Relaxed structures: P-62m TaN(11-20) on Pmn21 WTe2(001)

5 cells of TaN(11-20) on 6 of WTe2(001), with [1-10-2] along [100]; the film is strained by +4.4% and −3.4% in the plane and −0.4% along its normal. The learned potential PET-MAD placed the film on the substrate, for up to three pairs of terminations. DFT then relaxed up to 6 Å on each side of the interface, with the rest of the substrate held and the rest of the film rigid, and the same atoms of each slab alone.

The interface (75 N, 75 Ta, 48 Te and 24 W atoms), relaxed in r2SCAN+rVV10:
222
Lattice="-10.4899 0 0 -3.4966 -12.5588 0 0 0 38.4" pbc="T T F"
Te -12.23 -10.681 6.54
Te -8.733 -10.681 6.54
Te -5.237 -10.681 6.54
Te -8.733 -4.402 6.54
Te -5.237 -4.402 6.54
Te -1.74 -4.402 6.54
Te -10.486 -7.57 7.147
Te -6.99 -7.57 7.147
Te -3.493 -7.57 7.147
Te -10.486 -1.291 7.147
Te -6.99 -1.291 7.147
Te -3.493 -1.291 7.147
W -10.483 -10.053 8.515
W -6.987 -10.053 8.515
W -3.49 -10.053 8.515
W -10.483 -3.774 8.515
W -6.987 -3.774 8.515
W -3.49 -3.774 8.515
W -12.24 -12.286 8.727
W -8.743 -12.286 8.727
W -5.247 -12.286 8.727
W -8.743 -6.007 8.727
W -5.247 -6.007 8.727
W -1.75 -6.007 8.727
Te -12.242 -8.496 10.082
Te -8.746 -8.496 10.082
Te -5.249 -8.496 10.082
Te -8.746 -2.216 10.082
Te -5.249 -2.216 10.082
Te -1.753 -2.216 10.082
Te -10.49 -11.664 10.704
Te -6.993 -11.664 10.704
Te -3.497 -11.664 10.704
Te -10.49 -5.384 10.704
Te -6.993 -5.384 10.704
Te -3.497 -5.384 10.704
Te -10.51 -8.901 13.678
Te -7.004 -8.882 13.703
Te -3.512 -8.893 13.699
Te -10.493 -2.616 13.692
Te -7.008 -2.609 13.705
Te -3.52 -2.611 13.68
Te -12.25 -11.993 14.329
Te -8.76 -11.995 14.315
Te -5.252 -11.993 14.32
Te -8.739 -5.709 14.318
Te -5.261 -5.714 14.33
Te -1.771 -5.721 14.296
W -1.773 -3.237 15.637
W -12.252 -9.513 15.664
W -8.772 -9.508 15.653
W -5.259 -9.515 15.671
W -8.756 -3.235 15.676
W -5.257 -3.235 15.667
W -10.491 -7.269 15.846
W -6.992 -7.279 15.9
W -3.5 -7.278 15.883
W -10.491 -1.003 15.879
W -6.997 -0.996 15.892
W -3.499 -1.001 15.865
Te -7.011 -11.075 17.244
Te -10.504 -4.805 17.242
Te -10.488 -11.07 17.254
Te -3.503 -11.081 17.261
Te -6.993 -4.794 17.267
Te -3.499 -4.789 17.251
Te -12.222 -7.866 17.826
Te -8.772 -7.884 17.833
Te -5.236 -1.607 17.84
Te -1.76 -1.644 17.825
Te -5.238 -7.906 17.858
Te -8.753 -1.596 17.853
N -11.906 -11.208 20.658
N -5.748 -10.74 20.664
N -2.827 -8.707 20.678
N -7.142 -8.229 20.672
N -4.207 -6.192 20.662
N -8.548 -5.713 20.652
N -5.612 -3.681 20.659
N -9.954 -3.195 20.667
N -7.01 -1.16 20.669
N -0.844 -0.675 20.681
N -8.129 -12.229 21.034
N -9.528 -9.714 21.037
N -10.93 -7.207 21.037
N -1.835 -4.694 21.038
N -3.231 -2.179 21.036
Ta -13.369 -12.221 21.519
Ta -10.137 -11.848 21.491
Ta -7.521 -10.101 21.494
Ta -4.288 -9.723 21.519
Ta -11.535 -9.341 21.502
Ta -8.926 -7.591 21.496
Ta -5.679 -7.206 21.516
Ta -2.447 -6.823 21.505
Ta -10.321 -5.079 21.485
Ta -7.082 -4.694 21.502
Ta -3.842 -4.312 21.486
Ta -1.227 -2.569 21.505
Ta -8.482 -2.18 21.514
Ta -5.239 -1.802 21.494
Ta -2.628 -0.052 21.504
N -6.648 -11.221 23.15
N -11.011 -10.73 23.148
N -8.046 -8.708 23.149
N -9.444 -6.197 23.143
N -3.321 -5.706 23.149
N -10.842 -3.686 23.149
N -4.718 -3.195 23.145
N -6.116 -0.684 23.148
N -12.411 -8.218 23.153
N -1.752 -1.175 23.154
N -13.376 -12.23 23.578
N -4.287 -9.72 23.578
N -5.684 -7.206 23.573
N -7.083 -4.696 23.567
N -8.481 -2.185 23.572
Ta -8.131 -12.232 24.123
Ta -4.872 -11.802 24.141
Ta -12.79 -10.149 24.137
Ta -9.528 -9.718 24.122
Ta -6.272 -9.29 24.138
Ta -3.699 -7.637 24.137
Ta -10.926 -7.206 24.122
Ta -7.67 -6.778 24.136
Ta -5.098 -5.125 24.133
Ta -1.836 -4.696 24.122
Ta -9.067 -4.267 24.135
Ta -6.495 -2.614 24.133
Ta -3.236 -2.185 24.123
Ta -10.466 -1.756 24.14
Ta -7.893 -0.102 24.135
N -11.885 -11.263 25.717
N -5.776 -10.688 25.717
N -2.793 -8.751 25.717
N -7.174 -8.177 25.717
N -4.192 -6.239 25.717
N -8.573 -5.665 25.717
N -5.591 -3.728 25.717
N -9.972 -3.153 25.717
N -6.989 -1.216 25.717
N -0.88 -0.641 25.717
N -8.131 -12.233 26.17
N -9.53 -9.721 26.17
N -10.928 -7.209 26.17
N -1.837 -4.698 26.17
N -3.236 -2.186 26.17
Ta -13.377 -12.23 26.723
Ta -10.113 -11.814 26.725
Ta -7.55 -10.138 26.727
Ta -4.285 -9.719 26.723
Ta -11.512 -9.302 26.725
Ta -8.948 -7.627 26.727
Ta -5.684 -7.207 26.723
Ta -2.421 -6.79 26.725
Ta -10.347 -5.115 26.727
Ta -7.083 -4.695 26.723
Ta -3.819 -4.278 26.725
Ta -1.256 -2.603 26.727
Ta -8.481 -2.183 26.723
Ta -5.218 -1.767 26.725
Ta -2.654 -0.091 26.727
N -6.663 -11.26 28.335
N -10.989 -10.687 28.328
N -8.062 -8.748 28.335
N -12.388 -8.175 28.328
N -9.461 -6.237 28.335
N -3.296 -5.663 28.328
N -10.859 -3.725 28.335
N -4.695 -3.152 28.328
N -1.768 -1.213 28.335
N -6.094 -0.64 28.328
N -13.365 -12.232 28.72
N -4.274 -9.72 28.72
N -5.672 -7.208 28.72
N -7.071 -4.697 28.72
N -8.47 -2.185 28.72
Ta -4.849 -11.806 29.262
Ta -12.795 -10.148 29.3
Ta -6.248 -9.294 29.262
Ta -3.704 -7.636 29.3
Ta -7.646 -6.783 29.262
Ta -5.103 -5.124 29.3
Ta -9.045 -4.271 29.262
Ta -6.501 -2.612 29.3
Ta -10.444 -1.759 29.262
Ta -7.9 -0.101 29.3
Ta -8.138 -12.238 29.42
Ta -9.537 -9.726 29.42
Ta -10.936 -7.214 29.42
Ta -1.845 -4.702 29.42
Ta -3.243 -2.191 29.42
N -12.023 -11.305 30.935
N -5.609 -10.636 30.862
N -2.932 -8.793 30.935
N -7.008 -8.125 30.862
N -4.33 -6.281 30.935
N -8.407 -5.613 30.862
N -5.729 -3.77 30.935
N -9.805 -3.101 30.862
N -7.128 -1.258 30.935
N -0.714 -0.589 30.862
Ta -10.028 -11.703 31.565
Ta -11.427 -9.191 31.565
Ta -2.336 -6.679 31.565
Ta -3.734 -4.168 31.565
Ta -5.133 -1.656 31.565
N -8.029 -12.155 31.832
Ta -7.458 -10.119 31.754
N -9.428 -9.643 31.832
Ta -8.856 -7.607 31.754
N -10.826 -7.131 31.832
Ta -10.255 -5.096 31.754
N -1.735 -4.619 31.832
Ta -1.164 -2.584 31.754
N -3.134 -2.107 31.832
Ta -2.562 -0.072 31.754
Ta -13.375 -12.27 32.045
Ta -4.284 -9.758 32.045
Ta -5.683 -7.246 32.045
Ta -7.082 -4.734 32.045
Ta -8.48 -2.223 32.045

The strained slab of P-62m TaN(11-20) alone (75 N and 75 Ta atoms), relaxed in r2SCAN+rVV10:
150
Lattice="-10.4899 0 0 -3.4966 -12.5588 0 0 0 25.6" pbc="T T F"
N -11.923 -11.23 7.101
N -5.759 -10.747 7.103
N -2.832 -8.718 7.101
N -7.157 -8.235 7.103
N -4.23 -6.207 7.101
N -8.556 -5.723 7.103
N -5.629 -3.695 7.101
N -9.955 -3.211 7.103
N -7.027 -1.183 7.101
N -0.864 -0.7 7.103
N -8.142 -12.244 7.489
N -9.541 -9.732 7.489
N -10.939 -7.22 7.489
N -1.848 -4.708 7.489
N -3.247 -2.197 7.489
Ta -13.387 -12.243 7.946
Ta -10.151 -11.868 7.925
Ta -7.531 -10.109 7.925
Ta -4.296 -9.731 7.946
Ta -11.55 -9.356 7.925
Ta -8.93 -7.597 7.925
Ta -5.694 -7.219 7.946
Ta -2.458 -6.844 7.925
Ta -10.329 -5.085 7.925
Ta -7.093 -4.708 7.946
Ta -3.857 -4.332 7.925
Ta -1.238 -2.574 7.925
Ta -8.492 -2.196 7.946
Ta -5.256 -1.821 7.925
Ta -2.636 -0.062 7.925
N -6.66 -11.23 9.586
N -11.023 -10.747 9.585
N -8.059 -8.718 9.586
N -12.422 -8.235 9.585
N -9.457 -6.207 9.586
N -3.331 -5.724 9.585
N -10.856 -3.695 9.586
N -4.729 -3.212 9.585
N -1.765 -1.183 9.586
N -6.128 -0.7 9.585
N -13.388 -12.244 10.008
N -4.297 -9.732 10.008
N -5.696 -7.221 10.008
N -7.094 -4.709 10.008
N -8.493 -2.197 10.008
Ta -8.142 -12.244 10.555
Ta -4.883 -11.813 10.574
Ta -12.802 -10.164 10.572
Ta -9.541 -9.732 10.555
Ta -6.282 -9.302 10.574
Ta -3.711 -7.652 10.572
Ta -10.94 -7.221 10.555
Ta -7.68 -6.79 10.574
Ta -5.109 -5.141 10.572
Ta -1.848 -4.709 10.555
Ta -9.079 -4.278 10.574
Ta -6.508 -2.629 10.572
Ta -3.247 -2.197 10.555
Ta -10.478 -1.766 10.574
Ta -7.907 -0.117 10.572
N -11.896 -11.275 12.154
N -5.787 -10.701 12.154
N -2.805 -8.764 12.154
N -7.185 -8.189 12.154
N -4.203 -6.252 12.154
N -8.584 -5.678 12.154
N -5.602 -3.74 12.154
N -9.983 -3.166 12.154
N -7.001 -1.228 12.154
N -0.891 -0.654 12.154
N -8.142 -12.246 12.607
N -9.541 -9.734 12.607
N -10.94 -7.222 12.607
N -1.849 -4.71 12.607
N -3.247 -2.199 12.607
Ta -13.388 -12.243 13.16
Ta -10.124 -11.826 13.162
Ta -7.561 -10.151 13.164
Ta -4.297 -9.731 13.16
Ta -11.523 -9.315 13.162
Ta -8.96 -7.639 13.164
Ta -5.695 -7.22 13.16
Ta -2.432 -6.803 13.162
Ta -10.358 -5.127 13.164
Ta -7.094 -4.708 13.16
Ta -3.831 -4.291 13.162
Ta -1.267 -2.616 13.164
Ta -8.493 -2.196 13.16
Ta -5.229 -1.779 13.162
Ta -2.666 -0.104 13.164
N -6.675 -11.273 14.772
N -11 -10.7 14.765
N -8.073 -8.761 14.772
N -12.399 -8.188 14.765
N -9.472 -6.249 14.772
N -3.308 -5.676 14.765
N -10.871 -3.738 14.772
N -4.706 -3.164 14.765
N -1.779 -1.226 14.772
N -6.105 -0.653 14.765
N -13.376 -12.245 15.156
N -4.285 -9.733 15.156
N -5.684 -7.221 15.156
N -7.082 -4.709 15.156
N -8.481 -2.197 15.156
Ta -4.86 -11.819 15.699
Ta -12.806 -10.16 15.737
Ta -6.259 -9.307 15.699
Ta -3.715 -7.649 15.737
Ta -7.658 -6.795 15.699
Ta -5.114 -5.137 15.737
Ta -9.056 -4.284 15.699
Ta -6.512 -2.625 15.737
Ta -10.455 -1.772 15.699
Ta -7.911 -0.113 15.737
Ta -8.15 -12.25 15.856
Ta -9.548 -9.739 15.856
Ta -10.947 -7.227 15.856
Ta -1.856 -4.715 15.856
Ta -3.254 -2.203 15.856
N -5.621 -10.649 17.299
N -7.019 -8.137 17.299
N -8.418 -5.626 17.299
N -9.816 -3.114 17.299
N -0.725 -0.602 17.299
N -12.034 -11.318 17.371
N -2.943 -8.806 17.371
N -4.342 -6.294 17.371
N -5.74 -3.782 17.371
N -7.139 -1.271 17.371
Ta -10.039 -11.716 18.002
Ta -11.438 -9.204 18.002
Ta -2.347 -6.692 18.002
Ta -3.746 -4.18 18.002
Ta -5.144 -1.669 18.002
Ta -7.469 -10.132 18.19
Ta -8.867 -7.62 18.19
Ta -10.266 -5.108 18.19
Ta -1.175 -2.597 18.19
Ta -2.574 -0.085 18.19
N -8.04 -12.167 18.268
N -9.439 -9.655 18.268
N -10.838 -7.144 18.268
N -1.746 -4.632 18.268
N -3.145 -2.12 18.268
Ta -13.387 -12.282 18.482
Ta -4.295 -9.771 18.482
Ta -5.694 -7.259 18.482
Ta -7.093 -4.747 18.482
Ta -8.492 -2.235 18.482
